Relaxed structures: P63mc BeO(10-10) on Fm-3m CsF(100)

3 cells of BeO(10-10) on 2 of CsF(100), with [0001] along [011]; the film is strained by +4.3% and −3.6% in the plane and −0.4% along its normal. The learned potential PET-MAD placed the film on the substrate, for up to three pairs of terminations. DFT then relaxed up to 6 Å on each side of the interface, with the rest of the substrate held and the rest of the film rigid, and the same atoms of each slab alone.

The interface (42 Be, 14 Cs, 14 F and 42 O atoms), relaxed in r2SCAN+rVV10:
112
Lattice="4.2077 0 0 0 8.4155 0 0 0 50.4" pbc="T T F"
Cs 4.205 0.002 7.539
Cs 4.205 4.209 7.539
F 2.099 2.104 7.65
F 2.099 6.312 7.65
F 4.207 0.008 10.482
F 4.207 4.216 10.482
Cs 2.111 2.112 10.553
Cs 2.111 6.32 10.553
Cs 0 0 13.541
F 2.104 2.104 13.541
Cs 0 4.208 13.541
F 2.104 6.312 13.541
F 0 0 16.517
Cs 2.104 2.104 16.517
F 0 4.208 16.517
Cs 2.104 6.312 16.517
Cs 0 0 19.492
F 2.104 2.104 19.492
Cs 0 4.208 19.492
F 2.104 6.312 19.492
F 0.021 0.108 22.467
Cs 2.123 2.135 22.451
F 0.02 4.166 22.473
Cs 2.118 6.346 22.497
F 2.144 6.386 25.315
Cs 4.205 0.077 25.574
Cs 0.005 4.271 25.577
F 2.248 2.183 26.591
Be 1.898 2.187 28.139
O 0.349 2.189 28.314
O 0.381 5 28.316
O 0.381 7.793 28.316
Be 1.859 4.995 28.587
Be 1.859 7.798 28.588
O 2.46 0.776 28.969
Be 4.085 0.821 28.966
O 2.46 3.601 28.968
Be 4.085 3.557 28.967
O 2.469 6.396 29.015
Be 4.093 6.396 28.967
O 0.357 0.786 30.6
Be 1.966 0.817 30.573
O 0.357 3.59 30.6
Be 1.966 3.561 30.572
O 0.363 6.396 30.605
Be 1.97 6.396 30.643
O 2.464 2.189 31.32
Be 4.087 2.188 31.332
O 2.462 4.987 31.32
Be 4.086 4.985 31.335
O 2.462 7.806 31.321
Be 4.086 7.808 31.335
O 0.358 2.187 32.908
Be 1.972 2.191 32.89
O 0.358 4.992 32.908
Be 1.972 4.996 32.89
O 0.358 7.798 32.908
Be 1.972 7.801 32.89
O 2.463 0.785 33.644
O 2.463 3.591 33.644
O 2.463 6.396 33.644
Be 4.076 0.787 33.661
Be 4.076 3.593 33.661
Be 4.076 6.398 33.661
O 0.358 0.785 35.226
Be 1.972 0.788 35.209
O 0.358 3.59 35.226
Be 1.972 3.593 35.209
O 0.358 6.395 35.226
Be 1.972 6.398 35.209
O 2.463 2.188 35.962
Be 4.076 2.19 35.98
O 2.463 4.993 35.962
Be 4.076 4.995 35.98
O 2.463 7.798 35.962
Be 4.076 7.8 35.98
O 0.358 2.187 37.545
Be 1.972 2.191 37.527
O 0.358 4.992 37.545
Be 1.972 4.996 37.527
O 0.358 7.798 37.545
Be 1.972 7.801 37.527
O 2.463 0.785 38.281
Be 4.076 0.787 38.298
O 2.463 3.591 38.281
Be 4.076 3.593 38.298
O 2.463 6.396 38.281
Be 4.076 6.398 38.298
O 0.363 0.786 39.862
Be 1.985 0.787 39.853
O 0.363 3.591 39.862
Be 1.985 3.592 39.853
O 0.363 6.396 39.862
Be 1.985 6.397 39.853
O 2.466 2.19 40.582
Be 4.069 2.189 40.567
O 2.466 4.995 40.582
Be 4.069 4.994 40.567
O 2.466 7.8 40.582
Be 4.069 7.799 40.567
O 0.362 2.19 42.189
Be 1.99 2.189 42.246
O 0.362 4.995 42.189
Be 1.99 4.995 42.246
O 0.362 7.801 42.189
Be 1.99 7.8 42.246
Be 3.962 0.788 42.649
Be 3.962 3.593 42.649
Be 3.962 6.398 42.649
O 2.481 0.787 42.865
O 2.481 3.592 42.865
O 2.481 6.397 42.865

The strained slab of P63mc BeO(10-10) alone (42 Be and 42 O atoms), relaxed in r2SCAN+rVV10:
84
Lattice="4.2077 0 0 0 8.4155 0 0 0 28" pbc="T T F"
O 0.374 2.19 6.717
O 0.374 4.995 6.717
O 0.374 7.801 6.717
Be 1.853 2.19 6.927
Be 1.853 4.996 6.927
Be 1.853 7.801 6.927
Be 4.091 0.788 7.33
Be 4.091 3.593 7.33
Be 4.091 6.398 7.33
O 2.461 0.788 7.393
O 2.461 3.593 7.393
O 2.461 6.398 7.393
O 0.359 0.787 9.006
Be 1.964 0.788 9.019
O 0.359 3.593 9.006
Be 1.964 3.593 9.019
O 0.358 6.398 9.006
Be 1.963 6.398 9.019
O 2.462 2.191 9.728
Be 4.088 2.19 9.735
O 2.462 4.996 9.728
Be 4.088 4.995 9.735
O 2.462 7.801 9.728
Be 4.088 7.801 9.735
O 0.356 2.189 11.314
Be 1.97 2.192 11.297
O 0.356 4.994 11.314
Be 1.97 4.997 11.297
O 0.356 7.799 11.314
Be 1.97 7.802 11.297
O 2.461 0.787 12.05
Be 4.074 0.789 12.068
O 2.461 3.592 12.05
Be 4.074 3.594 12.068
O 2.461 6.397 12.05
Be 4.074 6.399 12.068
O 0.356 0.786 13.633
Be 1.97 0.789 13.615
O 0.356 3.591 13.633
Be 1.97 3.595 13.615
O 0.356 6.396 13.633
Be 1.97 6.4 13.615
O 2.461 2.189 14.369
Be 4.074 2.192 14.386
O 2.461 4.995 14.369
Be 4.074 4.997 14.386
O 2.461 7.8 14.369
Be 4.074 7.802 14.386
Be 1.97 2.192 15.933
Be 1.97 4.997 15.933
Be 1.97 7.802 15.933
O 0.356 2.189 15.951
O 0.356 4.994 15.951
O 0.356 7.799 15.951
O 2.461 0.787 16.687
Be 4.074 0.789 16.704
O 2.461 3.592 16.687
Be 4.074 3.594 16.704
O 2.461 6.397 16.687
Be 4.074 6.399 16.704
O 0.361 0.787 18.268
Be 1.983 0.788 18.26
O 0.361 3.592 18.268
Be 1.983 3.594 18.26
O 0.361 6.397 18.268
Be 1.983 6.399 18.26
O 2.464 2.191 18.988
Be 4.067 2.191 18.973
O 2.464 4.996 18.988
Be 4.067 4.996 18.973
O 2.464 7.802 18.988
Be 4.067 7.801 18.973
O 0.36 2.192 20.596
O 0.36 4.997 20.596
O 0.36 7.802 20.596
Be 1.989 2.191 20.652
Be 1.989 4.996 20.652
Be 1.989 7.801 20.652
Be 3.96 0.789 21.055
Be 3.96 3.594 21.055
Be 3.96 6.4 21.055
O 2.479 0.788 21.272
O 2.479 3.593 21.272
O 2.479 6.398 21.272
